Relaxed crystal structures

HfSi2N4 (P-3m1), relaxed in r2SCAN:
{"group": "P-3m1", "cell": {"a": 3.031, "c": 9.814}, "sites": [["Hf", "1a", 0, 0, 0], ["N", "2d", "1/3", "2/3", 0.1238], ["Si", "2d", "1/3", "2/3", 0.3012], ["N", "2d", "2/3", "1/3", 0.3481]]}

TiSi2N4 (P-3m1), relaxed in r2SCAN:
{"group": "P-3m1", "cell": {"a": 2.935, "c": 9.792}, "sites": [["Ti", "1a", 0, 0, 0], ["N", "2d", "1/3", "2/3", 0.1148], ["Si", "2d", "1/3", "2/3", 0.2923], ["N", "2d", "2/3", "1/3", 0.3422]]}

RbHf2N3 (I4/mmm), relaxed in r2SCAN:
{"group": "I4/mmm", "cell": {"a": 4.144, "c": 10.888}, "sites": [["Rb", "2b", 0, 0, 0.5], ["Hf", "4e", 0, 0, 0.1831], ["N", "4d", 0, 0.5, 0.25], ["N", "2a", 0, 0, 0]]}

BaHf4N6 (Cmmm), relaxed in r2SCAN:
{"group": "Cmmm", "cell": {"a": 10.91, "b": 5.787, "c": 5.775}, "sites": [["Ba", "2a", 0, 0, 0], ["Hf", "4g", 0.3197, 0, 0], ["Hf", "4h", 0.1845, 0, 0.5], ["N", "2b", 0.5, 0, 0], ["N", "2d", 0, 0, 0.5], ["N", "8m", 0.25, 0.25, 0.2465]]}
